Relaxed structures from a DFT study of the etch step (*N)2SiF2 + HF(g) → (*N)SiF3 + *NH (HF breaking the Si-N back bond, with a neighbouring group of the surface as the proton's relay; once the site has reacted with 1 HF; the site also has a dative bond to *NH) on amorphous Si3N4 with 4.3 NH2 and 4.3 NH per nm²

They can include metastable forms, forms that only their symmetry keeps from distorting, and reference structures, such as a clean host or a free molecule. Many lattices were held, and may come from another functional. Learned potentials proposed many of the starting structures, and made any amorphous part.

A slab (3 F, 28 H, 45 N and 31 Si atoms), relaxed in r2SCAN+rVV10 with the first 39 atoms held:
107
Lattice="10.7284 0 0 0.5929 10.8538 0 0 0 22.5" pbc="T T F"
H 2.188 4.547 6
H 5.754 2.33 6.18
H 10.494 4.261 6.169
H 3.997 7.335 6.398
H 6.981 8.052 6.418
H 3.483 2.948 6.589
H 6.258 10.457 6.727
H 5.228 4.859 6.786
Si 1.007 4.577 6.898
H 1.956 8.568 7.009
H 10.335 1.802 7.179
N 3.734 6.919 7.282
Si 5.192 1.868 7.478
N 3.711 2.662 7.536
N 8.811 6.255 7.483
H 2.967 10.382 7.474
N 5.474 0.144 7.553
H 8.732 0.884 7.606
H 11.187 8.916 7.608
N 0.959 6.191 7.706
Si 7.428 7.49 7.714
N 8.138 0.096 7.828
Si 4.791 5.75 7.882
Si 2.231 7.385 7.867
N 10.335 8.554 8.019
N 1.193 3.546 8.275
Si 10.277 6.88 8.401
N 3.258 10.443 8.433
Si 10.619 2.415 8.501
N 6.178 6.616 8.522
Si 6.697 0.455 8.707
N 6.376 2.136 8.839
Si 2.889 3.427 8.774
Si 9.291 9.658 8.783
Si 8.696 4.95 8.914
N 7.897 8.588 8.904
N 9.094 3.269 8.985
N 3.942 4.813 9.137
N 2.371 7.853 9.543
Si 2.242 0.794 9.612
N 0.532 1.147 9.566
Si 3.464 9.259 9.64
Si 7.523 3.033 9.78
N 9.793 5.949 9.779
N 7.258 4.74 9.877
N 3.086 2.246 10.01
N 4.964 8.64 9.998
Si 6.621 8.938 10.02
Si 6.393 6.191 10.211
N 9.642 10.55 10.284
N 7.077 10.551 10.361
Si 3.929 5.033 10.837
N 3.353 10.559 10.82
Si 10.517 0.268 10.907
Si 1.996 7.062 11.102
N 6.889 7.63 11.147
N 4.99 6.237 11.236
N 8.031 2.493 11.333
N 2.328 5.334 11.309
Si 10.057 5.745 11.439
Si 8.425 10.392 11.484
N 4.637 3.702 11.628
Si 4.772 7.921 11.631
N 0.91 9.668 11.624
Si 3.575 2.41 11.668
N 0.391 7.054 11.667
N 10.568 4.136 11.842
H 7.233 2.439 11.962
N 3.046 8.004 12.157
N 8.903 8.821 12.219
N 10.489 1.358 12.275
Si 9.507 2.801 12.26
Si 10.564 8.53 12.342
Si 4.137 10.592 12.344
Si 1.466 4.292 12.439
H 5.103 3.991 12.479
N 8.736 6.044 12.488
Si 7.87 7.496 12.541
N 4.425 1.183 12.552
N 2.159 2.696 12.602
N 5.164 9.257 12.709
H 6.111 9.607 12.837
Si 2.011 9.272 12.901
N 7.55 0.265 13.007
H 8.59 5.342 13.201
H 7.717 1.226 13.27
Si 1.205 1.394 13.273
N 2.756 10.742 13.397
H 8.515 10.535 13.745
N 8.84 3.021 13.833
N 0.712 8.663 13.859
H 7.944 3.447 14.006
N 1.489 5.107 13.957
N 6.986 7.428 14.003
Si 4.901 1.539 14.124
F 5.992 2.693 14.121
H 2.27 5.731 14.113
H 6.261 8.089 14.243
H 0.798 7.847 14.454
H 9.477 3.107 14.612
N 0.699 1.905 14.842
H 1.324 4.537 14.777
H 7.476 7.109 14.827
F 5.446 0.31 14.939
F 3.777 2.144 15.063
H 10.735 1.293 15.263
H 1.475 1.995 15.489

A slab (3 F, 28 H, 45 N and 31 Si atoms), relaxed in r2SCAN+rVV10 with the first 39 atoms held:
107
Lattice="10.7284 0 0 0.5929 10.8538 0 0 0 22.5" pbc="T T F"
H 2.188 4.547 6
H 5.754 2.33 6.18
H 10.494 4.26 6.169
H 3.997 7.335 6.398
H 6.981 8.052 6.418
H 3.483 2.948 6.589
H 6.258 10.457 6.727
H 5.228 4.858 6.786
Si 1.007 4.578 6.898
H 1.956 8.568 7.009
H 10.335 1.802 7.178
N 3.734 6.919 7.282
Si 5.192 1.868 7.478
N 3.711 2.662 7.536
N 8.811 6.255 7.483
H 2.967 10.382 7.474
N 5.474 0.144 7.553
H 8.732 0.884 7.606
H 11.187 8.916 7.608
N 0.959 6.191 7.706
Si 7.428 7.49 7.714
N 8.138 0.096 7.828
Si 4.791 5.75 7.882
Si 2.231 7.385 7.867
N 10.335 8.554 8.019
N 1.193 3.546 8.276
Si 10.277 6.88 8.401
N 3.258 10.443 8.433
Si 10.619 2.415 8.501
N 6.178 6.616 8.522
Si 6.696 0.455 8.708
N 6.376 2.136 8.84
Si 2.89 3.427 8.774
Si 9.291 9.658 8.783
Si 8.696 4.95 8.914
N 7.897 8.588 8.904
N 9.094 3.269 8.985
N 3.942 4.813 9.137
N 2.371 7.853 9.543
Si 2.217 0.789 9.615
N 0.505 1.136 9.587
Si 3.454 9.273 9.658
N 9.791 5.975 9.784
Si 7.533 3.009 9.857
N 7.283 4.742 9.927
N 2.992 2.3 10.039
N 4.948 8.635 9.99
Si 6.6 8.934 9.995
Si 6.401 6.188 10.216
N 7.061 10.535 10.346
N 9.637 10.474 10.318
Si 3.855 5.095 10.838
N 3.361 10.581 10.835
Si 10.504 0.244 10.935
Si 1.951 7.096 11.101
N 8.342 2.395 11.233
F 5.988 2.619 11.165
N 2.241 5.357 11.247
N 4.987 6.232 11.219
N 6.872 7.657 11.162
Si 10.005 5.782 11.448
Si 8.388 10.318 11.472
Si 4.782 7.938 11.63
N 0.939 9.633 11.621
Si 3.239 2.409 11.724
N 11.092 7.057 11.763
H 7.762 1.861 11.876
N 10.539 4.195 11.855
N 4.169 3.868 12.123
N 3.058 7.992 12.15
Si 9.634 2.774 12.276
N 8.907 8.851 12.339
N 10.471 1.252 12.353
N 4.387 1.373 12.416
Si 10.583 8.559 12.421
Si 4.221 10.726 12.359
Si 1.395 4.339 12.458
N 8.701 6.062 12.525
Si 7.844 7.519 12.578
N 1.913 2.688 12.701
Si 5.487 2.813 12.732
H 8.113 5.257 12.727
N 5.172 9.316 12.689
N 7.272 0.407 12.839
H 6.264 0.514 12.873
H 3.734 4.344 12.932
Si 2.082 9.296 12.888
H 6.13 9.548 12.914
F 6.612 3.983 12.96
Si 1.136 1.29 13.428
N 2.824 10.753 13.409
H 7.64 0.139 13.743
N 9.19 3.075 13.922
N 1.826 5.064 13.947
N 0.777 8.748 13.89
N 6.921 7.441 14.003
H 1.755 6.066 14.061
H 8.984 4.039 14.151
F 5.545 2.478 14.312
H 8.465 2.49 14.322
H 6.136 8.016 14.26
H 7.214 6.819 14.74
H 0.807 8.111 14.672
H 1.644 4.559 14.805
N 0.771 1.551 15.06
H 10.655 2.052 15.296
H 1.047 0.855 15.734

A slab (3 F, 28 H, 45 N and 31 Si atoms), relaxed in r2SCAN+rVV10 with the first 39 atoms held:
107
Lattice="10.7284 0 0 0.5929 10.8538 0 0 0 22.5" pbc="T T F"
H 2.188 4.547 6
H 5.754 2.33 6.18
H 10.494 4.261 6.169
H 3.997 7.335 6.398
H 6.981 8.052 6.418
H 3.483 2.948 6.589
H 6.258 10.457 6.727
H 5.228 4.859 6.786
Si 1.007 4.577 6.898
H 1.956 8.568 7.009
H 10.335 1.802 7.179
N 3.734 6.919 7.282
Si 5.192 1.868 7.478
N 3.711 2.662 7.536
N 8.811 6.255 7.483
H 2.967 10.382 7.474
N 5.474 0.144 7.553
H 8.732 0.884 7.606
H 11.187 8.916 7.608
N 0.959 6.191 7.706
Si 7.428 7.49 7.714
N 8.138 0.096 7.828
Si 4.791 5.75 7.882
Si 2.231 7.385 7.867
N 10.335 8.554 8.019
N 1.193 3.546 8.275
Si 10.277 6.88 8.401
N 3.258 10.443 8.433
Si 10.619 2.415 8.501
N 6.178 6.616 8.522
Si 6.697 0.455 8.707
N 6.376 2.136 8.839
Si 2.889 3.427 8.774
Si 9.291 9.658 8.783
Si 8.696 4.95 8.914
N 7.897 8.588 8.904
N 9.094 3.269 8.985
N 3.942 4.813 9.137
N 2.371 7.853 9.543
Si 2.237 0.793 9.613
N 0.525 1.149 9.574
Si 3.46 9.26 9.641
Si 7.524 3.035 9.785
N 9.796 5.95 9.78
N 7.254 4.742 9.871
N 3.086 2.245 10.009
N 4.955 8.636 9.996
Si 6.61 8.934 10.009
Si 6.394 6.195 10.213
N 7.064 10.545 10.348
N 9.629 10.555 10.29
Si 3.928 5.04 10.836
N 3.348 10.56 10.821
Si 10.503 0.272 10.916
Si 1.992 7.065 11.101
N 6.889 7.639 11.144
N 4.993 6.239 11.24
N 2.324 5.34 11.297
N 8.016 2.555 11.371
Si 10.049 5.753 11.446
Si 8.403 10.355 11.474
N 4.625 3.708 11.638
Si 4.773 7.923 11.635
N 0.902 9.672 11.632
Si 3.565 2.413 11.668
N 0.392 7.055 11.684
N 10.58 4.153 11.853
H 7.248 2.804 11.996
N 3.042 8.006 12.158
N 8.904 8.821 12.24
N 10.456 1.363 12.286
Si 9.509 2.835 12.273
Si 4.133 10.595 12.344
Si 1.478 4.3 12.441
Si 10.564 8.531 12.357
H 5.068 4.008 12.5
N 8.727 6.042 12.489
Si 7.864 7.489 12.548
N 4.413 1.192 12.563
N 2.144 2.691 12.593
N 5.161 9.264 12.708
H 6.107 9.616 12.841
Si 2.011 9.278 12.905
N 7.43 0.249 12.953
H 7.262 1.235 13.006
H 8.513 5.275 13.127
Si 1.188 1.398 13.275
N 2.751 10.751 13.397
N 8.89 3.309 13.819
H 8.527 10.754 13.756
N 0.715 8.674 13.87
N 1.561 5.085 13.97
N 6.964 7.417 13.994
Si 4.852 1.549 14.143
H 2.209 5.857 14.051
F 6.028 2.622 14.157
H 8.165 2.772 14.275
H 6.276 8.099 14.274
H 9.623 3.509 14.491
H 0.791 7.879 14.492
N 0.703 1.912 14.847
H 1.596 4.495 14.791
H 7.384 6.955 14.786
F 5.334 0.306 14.978
F 3.751 2.233 15.053
H 10.655 1.391 15.239
H 1.462 1.908 15.519

A slab (3 F, 28 H, 45 N and 31 Si atoms), relaxed in r2SCAN+rVV10 with the first 39 atoms held:
107
Lattice="10.7284 0 0 0.5929 10.8538 0 0 0 22.5" pbc="T T F"
H 2.188 4.547 6
H 5.754 2.33 6.18
H 10.494 4.261 6.169
H 3.997 7.335 6.398
H 6.981 8.052 6.418
H 3.483 2.948 6.589
H 6.258 10.457 6.727
H 5.228 4.859 6.786
Si 1.007 4.577 6.898
H 1.956 8.568 7.009
H 10.335 1.802 7.179
N 3.734 6.919 7.282
Si 5.192 1.868 7.478
N 3.711 2.662 7.536
N 8.811 6.255 7.483
H 2.967 10.382 7.474
N 5.474 0.144 7.553
H 8.732 0.884 7.606
H 11.187 8.916 7.608
N 0.959 6.191 7.706
Si 7.428 7.49 7.714
N 8.138 0.096 7.828
Si 4.791 5.75 7.882
Si 2.231 7.385 7.867
N 10.335 8.554 8.019
N 1.193 3.546 8.275
Si 10.277 6.88 8.401
N 3.258 10.443 8.433
Si 10.619 2.415 8.501
N 6.178 6.616 8.522
Si 6.697 0.455 8.707
N 6.376 2.136 8.839
Si 2.889 3.427 8.774
Si 9.291 9.658 8.783
Si 8.696 4.95 8.914
N 7.897 8.588 8.904
N 9.094 3.269 8.985
N 3.942 4.813 9.137
N 2.371 7.853 9.543
Si 2.237 0.793 9.613
N 0.525 1.149 9.574
Si 3.46 9.26 9.641
Si 7.523 3.036 9.784
N 9.796 5.95 9.78
N 7.255 4.742 9.871
N 3.086 2.245 10.009
N 4.955 8.636 9.996
Si 6.61 8.934 10.008
Si 6.394 6.195 10.213
N 7.064 10.545 10.348
N 9.629 10.554 10.29
Si 3.928 5.04 10.836
N 3.347 10.56 10.821
Si 10.503 0.272 10.916
Si 1.992 7.066 11.101
N 6.889 7.64 11.144
N 4.993 6.239 11.24
N 2.324 5.34 11.298
N 8.014 2.557 11.371
Si 10.048 5.754 11.446
Si 8.402 10.353 11.473
N 4.625 3.708 11.641
Si 4.774 7.923 11.636
N 0.902 9.672 11.634
Si 3.564 2.413 11.668
N 0.391 7.056 11.683
N 10.579 4.153 11.854
H 7.245 2.809 11.993
N 3.042 8.007 12.159
N 8.904 8.822 12.243
N 10.456 1.363 12.286
Si 9.508 2.835 12.271
Si 4.132 10.596 12.344
Si 1.477 4.3 12.441
Si 10.564 8.53 12.359
H 5.06 4.009 12.505
N 8.727 6.043 12.491
Si 7.863 7.49 12.549
N 4.413 1.192 12.563
N 2.142 2.692 12.592
N 5.16 9.265 12.707
H 6.107 9.618 12.84
Si 2.011 9.277 12.906
N 7.428 0.25 12.951
H 7.26 1.236 12.997
H 8.512 5.275 13.128
Si 1.187 1.398 13.274
N 2.751 10.751 13.397
N 8.887 3.307 13.817
H 8.528 10.761 13.755
N 0.717 8.671 13.871
N 1.558 5.09 13.968
N 6.961 7.419 13.993
Si 4.854 1.546 14.144
H 2.227 5.844 14.053
F 6.031 2.618 14.157
H 8.164 2.769 14.273
H 6.279 8.105 14.277
H 9.619 3.51 14.49
H 0.795 7.873 14.489
N 0.702 1.914 14.846
H 1.565 4.505 14.792
H 7.369 6.938 14.78
F 5.332 0.302 14.979
F 3.754 2.231 15.054
H 10.649 1.399 15.235
H 1.46 1.901 15.521
